Relaxed structures: I4/mmm SrO2(001) on Fd-3m Ca2Ta2O7(110)

6 cells of SrO2(001) on 1 of Ca2Ta2O7(110), with [100] along [1-10]; the film is strained by +4.2% and −1.7% in the plane and −0.5% along its normal. The learned potential PET-MAD placed the film on the substrate, for up to three pairs of terminations. DFT then relaxed up to 6 Å on each side of the interface, with the rest of the substrate held and the rest of the film rigid, and the same atoms of each slab alone.

The interface (20 Ca, 142 O, 36 Sr and 20 Ta atoms), relaxed in r2SCAN+rVV10:
218
Lattice="7.3624 0 0 0 10.412 0 0 0 51.84" pbc="T T F"
O 1.496 2.85 6.57
O 5.858 2.854 6.573
Ta 7.36 3.796 7.068
Ca 3.674 3.957 7.078
O 1.374 5.404 7.327
O 5.997 5.409 7.327
O 3.683 6.171 8.486
Ca 1.878 1.303 8.691
Ca 5.479 1.301 8.693
O 3.678 2.781 8.836
O 0.001 7.269 8.795
O 3.68 10.106 8.826
O 7.361 3.283 8.869
Ta 1.757 6.418 8.881
Ta 5.605 6.418 8.882
O 7.361 0.306 9.021
O 2.258 7.916 10.037
O 5.108 7.92 10.038
O 1.47 5.216 10.266
O 5.891 5.217 10.267
Ta 3.681 9.238 10.444
Ca 0 9.182 10.576
Ta 0 3.818 10.742
Ca 3.681 3.782 10.799
O 2.255 0.044 11.104
O 5.104 0.046 11.106
O 1.455 2.666 11.088
O 5.905 2.667 11.087
O 0 0.595 12.5
Ta 1.841 1.302 12.5
Ta 5.522 1.302 12.5
O 3.681 2.008 12.5
O 0 4.611 12.5
O 3.681 5.206 12.5
Ca 1.841 6.508 12.5
Ca 5.522 6.508 12.5
O 0 7.809 12.5
O 3.681 8.404 12.5
O 2.261 0 13.92
O 5.101 0 13.92
O 1.42 2.603 13.92
O 5.943 2.603 13.92
Ta 0 3.905 14.341
Ca 3.681 3.905 14.341
Ca 0 9.111 14.341
Ta 3.681 9.111 14.341
O 1.42 5.206 14.761
O 5.943 5.206 14.761
O 2.261 7.809 14.761
O 5.101 7.809 14.761
O 0 0 16.181
Ca 1.841 1.302 16.181
Ca 5.522 1.302 16.181
O 3.681 2.603 16.181
O 0 3.198 16.181
O 3.681 5.801 16.181
Ta 1.841 6.508 16.181
Ta 5.522 6.508 16.181
O 0 7.214 16.181
O 3.681 9.817 16.181
O 1.42 5.206 17.601
O 5.943 5.206 17.601
O 2.261 7.809 17.601
O 5.101 7.809 17.601
Ta 0 3.905 18.022
Ca 3.681 3.905 18.022
Ca 0 9.111 18.022
Ta 3.681 9.111 18.022
O 2.261 0 18.442
O 5.101 0 18.442
O 1.42 2.603 18.442
O 5.943 2.603 18.442
O 0 0.628 19.84
Ta 1.852 1.254 19.839
Ta 5.511 1.253 19.838
O 3.681 2.031 19.835
O 3.68 5.275 19.806
Ca 1.887 6.645 19.808
Ca 5.475 6.645 19.812
O -0.001 4.688 19.852
O 0 7.869 19.905
O 3.682 8.468 19.878
O 1.434 2.655 21.245
O 5.928 2.655 21.239
O 2.256 0.041 21.273
O 5.111 0.041 21.272
Ca 3.683 3.823 21.481
Ta 7.36 3.83 21.59
Ca -0.001 9.188 21.836
Ta 3.684 9.272 21.982
O 1.497 5.246 22.071
O 5.863 5.249 22.066
O 2.258 7.943 22.355
O 5.105 7.944 22.356
O 0.003 0.323 23.347
O 3.694 2.792 23.405
O 7.339 3.444 23.469
Ta 1.758 6.422 23.461
Ta 5.601 6.417 23.464
Ca 1.874 1.368 23.596
Ca 5.507 1.378 23.601
O -0.001 7.248 23.576
O 3.688 10.137 23.583
O 3.678 6.154 23.824
Ca 3.671 4.038 25.129
O 1.429 5.406 25.065
O 5.929 5.417 25.066
Ta 0.015 3.822 25.36
O 1.498 2.719 25.6
O 5.878 2.78 25.688
O 3.531 0.628 27.235
O 3.677 7.659 27.183
O 7.326 7.688 27.231
O 7.223 0.634 27.322
O 0.2 4.482 27.341
O 3.806 4.295 27.354
Sr 5.587 5.974 27.929
Sr 1.663 2.278 28.049
Sr 5.281 2.251 28.044
Sr 1.956 6.015 27.981
Sr 1.751 9.347 27.996
Sr 5.468 9.341 28.011
O 7.021 3.909 28.589
O 3.546 0.568 28.736
O 3.356 4.011 28.731
O 0.016 7.578 28.726
O 3.726 7.616 28.686
O 7.278 0.537 28.814
O 1.748 2.423 30.531
O 5.45 2.425 30.528
O 1.74 5.864 30.521
O 5.444 5.857 30.519
O 1.798 9.31 30.529
O 5.421 9.33 30.53
Sr 3.594 0.66 31.275
Sr 7.281 0.661 31.276
Sr 3.61 4.144 31.267
Sr 7.288 4.144 31.274
Sr 3.615 7.608 31.269
Sr 7.29 7.615 31.258
O 1.766 2.4 32.011
O 5.447 2.4 32.011
O 1.766 5.871 32.011
O 5.447 5.871 32.011
O 1.766 9.342 32.011
O 5.447 9.342 32.011
O 3.607 0.665 33.819
O 7.288 0.665 33.819
O 3.607 4.136 33.819
O 7.288 4.136 33.819
O 3.607 7.606 33.819
O 7.288 7.606 33.819
Sr 1.766 2.4 34.567
Sr 5.447 2.4 34.567
Sr 1.766 5.871 34.567
Sr 5.447 5.871 34.567
Sr 1.766 9.341 34.567
Sr 5.447 9.341 34.567
O 3.607 0.665 35.316
O 7.288 0.665 35.316
O 3.607 4.136 35.316
O 7.288 4.136 35.316
O 3.607 7.606 35.316
O 7.288 7.606 35.316
O 1.766 2.4 37.123
O 5.448 2.4 37.123
O 1.766 5.871 37.123
O 5.448 5.871 37.123
O 1.766 9.342 37.123
O 5.448 9.342 37.123
Sr 3.607 0.665 37.872
Sr 7.288 0.665 37.872
Sr 3.607 4.135 37.872
Sr 7.288 4.135 37.872
Sr 3.607 7.606 37.872
Sr 7.288 7.606 37.872
O 1.766 2.4 38.62
O 5.447 2.4 38.62
O 1.766 5.871 38.62
O 5.447 5.871 38.62
O 1.766 9.342 38.62
O 5.447 9.342 38.62
O 3.607 0.665 40.428
O 7.288 0.665 40.428
O 3.607 4.136 40.428
O 7.288 4.136 40.428
O 3.607 7.606 40.428
O 7.288 7.606 40.428
Sr 1.754 2.399 41.168
Sr 5.436 2.399 41.168
Sr 1.754 5.87 41.168
Sr 5.436 5.87 41.168
Sr 1.754 9.34 41.168
Sr 5.436 9.34 41.168
O 3.593 0.668 41.917
O 7.274 0.668 41.917
O 3.593 4.138 41.917
O 7.274 4.138 41.917
O 3.593 7.609 41.917
O 7.274 7.609 41.917
O 1.764 2.395 43.734
O 5.445 2.395 43.734
O 1.764 5.866 43.734
O 5.445 5.866 43.734
O 1.764 9.337 43.734
O 5.445 9.337 43.734
Sr 3.599 0.655 44.443
Sr 7.28 0.655 44.443
Sr 3.599 4.126 44.443
Sr 7.28 4.126 44.443
Sr 3.599 7.596 44.443
Sr 7.28 7.596 44.443
O 1.757 2.39 45.241
O 5.438 2.39 45.241
O 1.757 5.861 45.241
O 5.438 5.861 45.241
O 1.757 9.331 45.241
O 5.438 9.331 45.241

The strained slab of I4/mmm SrO2(001) alone (72 O and 36 Sr atoms), relaxed in r2SCAN+rVV10:
108
Lattice="7.3624 0 0 0 10.412 0 0 0 32" pbc="T T F"
O 3.603 0.67 6.997
O 7.285 0.671 6.997
O 3.61 4.141 6.997
O 7.291 4.142 6.997
O 3.603 7.611 6.997
O 7.284 7.613 6.997
Sr 1.767 2.406 7.797
Sr 5.448 2.406 7.797
Sr 1.764 5.876 7.797
Sr 5.446 5.876 7.797
Sr 1.766 9.347 7.797
Sr 5.447 9.347 7.797
O 3.608 0.673 8.498
O 7.29 0.672 8.498
O 3.603 4.144 8.498
O 7.284 4.143 8.498
O 3.608 7.615 8.498
O 7.29 7.614 8.498
O 1.759 2.42 10.308
O 5.441 2.42 10.309
O 1.758 5.891 10.309
O 5.44 5.891 10.309
O 1.759 9.361 10.309
O 5.44 9.361 10.309
Sr 3.606 0.675 11.044
Sr 7.287 0.675 11.045
Sr 3.607 4.146 11.045
Sr 7.288 4.146 11.045
Sr 3.606 7.617 11.045
Sr 7.287 7.617 11.044
O 1.772 2.405 11.792
O 5.454 2.405 11.792
O 1.772 5.875 11.792
O 5.454 5.875 11.792
O 1.772 9.346 11.792
O 5.454 9.346 11.792
O 3.613 0.669 13.599
O 7.294 0.669 13.599
O 3.613 4.14 13.599
O 7.294 4.14 13.599
O 3.613 7.611 13.599
O 7.294 7.611 13.599
Sr 1.772 2.405 14.348
Sr 5.454 2.405 14.348
Sr 1.772 5.875 14.348
Sr 5.454 5.875 14.348
Sr 1.772 9.346 14.348
Sr 5.454 9.346 14.348
O 3.613 0.669 15.096
O 7.294 0.669 15.096
O 3.613 4.14 15.096
O 7.294 4.14 15.096
O 3.613 7.611 15.096
O 7.294 7.611 15.096
O 1.773 2.405 16.904
O 5.454 2.405 16.904
O 1.773 5.875 16.904
O 5.454 5.875 16.904
O 1.773 9.346 16.904
O 5.454 9.346 16.904
Sr 3.613 0.669 17.652
Sr 7.294 0.669 17.652
Sr 3.613 4.14 17.652
Sr 7.294 4.14 17.652
Sr 3.613 7.611 17.652
Sr 7.294 7.611 17.652
O 1.772 2.405 18.401
O 5.454 2.405 18.401
O 1.772 5.875 18.401
O 5.454 5.875 18.401
O 1.772 9.346 18.401
O 5.454 9.346 18.401
O 3.613 0.669 20.209
O 7.294 0.669 20.209
O 3.613 4.14 20.209
O 7.294 4.14 20.209
O 3.613 7.611 20.209
O 7.294 7.611 20.209
Sr 1.761 2.403 20.949
Sr 5.442 2.403 20.949
Sr 1.761 5.874 20.949
Sr 5.442 5.874 20.949
Sr 1.761 9.345 20.949
Sr 5.442 9.345 20.949
O 3.599 0.672 21.698
O 7.28 0.672 21.698
O 3.599 4.143 21.698
O 7.28 4.143 21.698
O 3.599 7.613 21.698
O 7.28 7.613 21.698
O 1.77 2.4 23.515
O 5.451 2.4 23.515
O 1.77 5.87 23.515
O 5.451 5.87 23.515
O 1.77 9.341 23.515
O 5.451 9.341 23.515
Sr 3.605 0.659 24.224
Sr 7.286 0.659 24.224
Sr 3.605 4.13 24.224
Sr 7.286 4.13 24.224
Sr 3.605 7.601 24.224
Sr 7.286 7.601 24.224
O 1.763 2.394 25.021
O 5.444 2.394 25.021
O 1.763 5.865 25.021
O 5.444 5.865 25.021
O 1.763 9.336 25.021
O 5.444 9.336 25.021
